Relaxed surfaces of Lu4Hf3O12 (R-3)

Miller indices refer to the conventional cell with roughly a = 5.5 Å, c = 27.4 Å. A slab's termination, or an adsorbate's site, needn't be the most stable one. Unless it was free, the lattice is the bulk crystal's, which may come from another functional.

A (0001) slab with CO added as an adsorbate (1 C, 3 Hf, 4 Lu and 13 O atoms), relaxed in r2SCAN with the first 6 atoms held:
21
Lattice="5.5347 0 0 -2.7673 4.7932 0 0 0 23.2402" pbc="T T F"
O -1.024 1.801 6.918
O 1.72 3.009 6.921
O -0.698 4.782 6.919
Lu -0.001 0.002 7.219
Hf -0.002 3.198 7.919
Lu 2.766 1.6 8.195
O 0.705 1.469 9.048
O -1.85 3.453 9.047
O 1.146 4.671 9.048
Hf 0 0.003 10.371
O 1.626 0.126 11.684
O 4.616 1.349 11.683
O 2.062 3.328 11.685
Lu 0.003 3.197 12.521
Hf 2.769 1.598 12.794
Lu 0.001 0.005 13.556
O 3.452 0.016 13.815
O 1.056 1.802 13.812
O 3.802 2.983 13.812
C -2.544 4.482 16.109
O -2.338 4.192 17.175

A (0001) slab with CO added as an adsorbate (1 C, 3 Hf, 4 Lu and 13 O atoms), relaxed in r2SCAN with the first 6 atoms held:
21
Lattice="5.5347 0 0 -2.7673 4.7932 0 0 0 23.2402" pbc="T T F"
O -1.024 1.801 6.918
O 1.72 3.009 6.921
O -0.698 4.782 6.919
Lu -0.001 0.002 7.219
Hf -0.002 3.198 7.919
Lu 2.766 1.6 8.195
O 0.704 1.468 9.047
O -1.851 3.453 9.047
O 1.146 4.671 9.048
Hf -0.001 0.003 10.372
O 1.624 0.127 11.686
O 4.614 1.348 11.686
O 2.061 3.327 11.687
Lu 0.001 3.198 12.527
Hf 2.768 1.599 12.797
Lu -0.001 0.004 13.557
O 3.449 0.015 13.817
O 1.054 1.802 13.816
O 3.799 2.984 13.816
C -2.625 4.554 16.132
O -2.494 4.326 17.224

A (0001) slab with H2O added as an adsorbate (2 H, 3 Hf, 4 Lu and 13 O atoms), relaxed in r2SCAN with the first 6 atoms held:
22
Lattice="5.5347 0 0 -2.7673 4.7932 0 0 0 23.2402" pbc="T T F"
O -1.024 1.801 6.918
O 1.72 3.009 6.921
O -0.698 4.782 6.919
Lu -0.001 0.002 7.219
Hf -0.002 3.198 7.919
Lu 2.766 1.6 8.195
O 0.705 1.47 9.048
O -1.849 3.453 9.048
O 1.145 4.671 9.049
Hf 0.001 0.004 10.373
O 1.628 0.131 11.676
O 4.616 1.349 11.679
O 2.064 3.331 11.683
Lu 0.003 3.199 12.5
Hf 2.77 1.603 12.772
Lu 0.007 0.012 13.595
O 3.432 0.018 13.802
O 1.064 1.817 13.814
O 3.814 2.972 13.802
H 1.442 4.038 15.761
H 2.811 3.338 15.86
O 2.39 4.209 15.862

A (0001) slab with H2O added as an adsorbate (2 H, 3 Hf, 4 Lu and 13 O atoms), relaxed in r2SCAN with the first 6 atoms held:
22
Lattice="5.5347 0 0 -2.7673 4.7932 0 0 0 23.2402" pbc="T T F"
O -1.024 1.801 6.918
O 1.72 3.009 6.921
O -0.698 4.782 6.919
Lu -0.001 0.002 7.219
Hf -0.002 3.198 7.919
Lu 2.766 1.6 8.195
O 1.169 4.676 9.03
O 0.694 1.466 9.052
O -1.845 3.451 9.051
Hf 0.013 0.004 10.378
O 1.755 0.12 11.531
O 1.966 3.223 11.513
O 4.549 1.343 11.641
Lu -0.058 3.148 12.397
Hf 2.7 1.681 12.58
O 1.061 1.789 13.728
O 3.76 3.025 13.699
O 3.397 0.007 13.929
Lu 0.055 0.024 14.301
H 0.205 4.701 14.791
O 0.169 0.028 16.271
H -2.499 4.449 17.143

A (0001) slab with H2O added as an adsorbate (2 H, 3 Hf, 4 Lu and 13 O atoms), relaxed in r2SCAN with the first 6 atoms held:
22
Lattice="5.5347 0 0 -2.7673 4.7932 0 0 0 23.2402" pbc="T T F"
O -1.024 1.801 6.918
O 1.72 3.009 6.921
O -0.698 4.782 6.919
Lu -0.001 0.002 7.219
Hf -0.002 3.198 7.919
Lu 2.766 1.6 8.195
O 0.705 1.469 9.048
O -1.85 3.452 9.048
O 1.145 4.671 9.048
Hf 0 0.003 10.374
O 1.627 0.129 11.676
O 4.615 1.348 11.679
O 2.062 3.329 11.682
Lu 0.001 3.197 12.504
Hf 2.768 1.601 12.769
Lu 0.006 0.009 13.607
O 3.427 0.016 13.804
O 1.065 1.817 13.819
O 3.812 2.968 13.803
H 1.4 4.064 15.736
H 2.729 3.293 15.84
O 2.355 4.184 15.855

A (0001) slab (3 Hf, 4 Lu and 12 O atoms), relaxed in r2SCAN with the first 6 atoms held:
19
Lattice="5.5347 0 0 -2.7673 4.7932 0 0 0 23.2402" pbc="T T F"
O -1.024 1.801 6.918
O 1.72 3.009 6.921
O -0.698 4.782 6.919
Lu -0.001 0.002 7.219
Hf -0.002 3.198 7.919
Lu 2.766 1.6 8.195
O 0.705 1.467 9.047
O -1.851 3.453 9.047
O 1.146 4.672 9.048
Hf 0 0.003 10.37
O 1.621 0.126 11.692
O 4.617 1.345 11.693
O 2.062 3.33 11.693
Lu 0.001 3.198 12.544
Hf 2.769 1.6 12.821
Lu 0.001 0.003 13.52
O 3.465 0.016 13.821
O 1.047 1.789 13.819
O 3.79 2.998 13.822
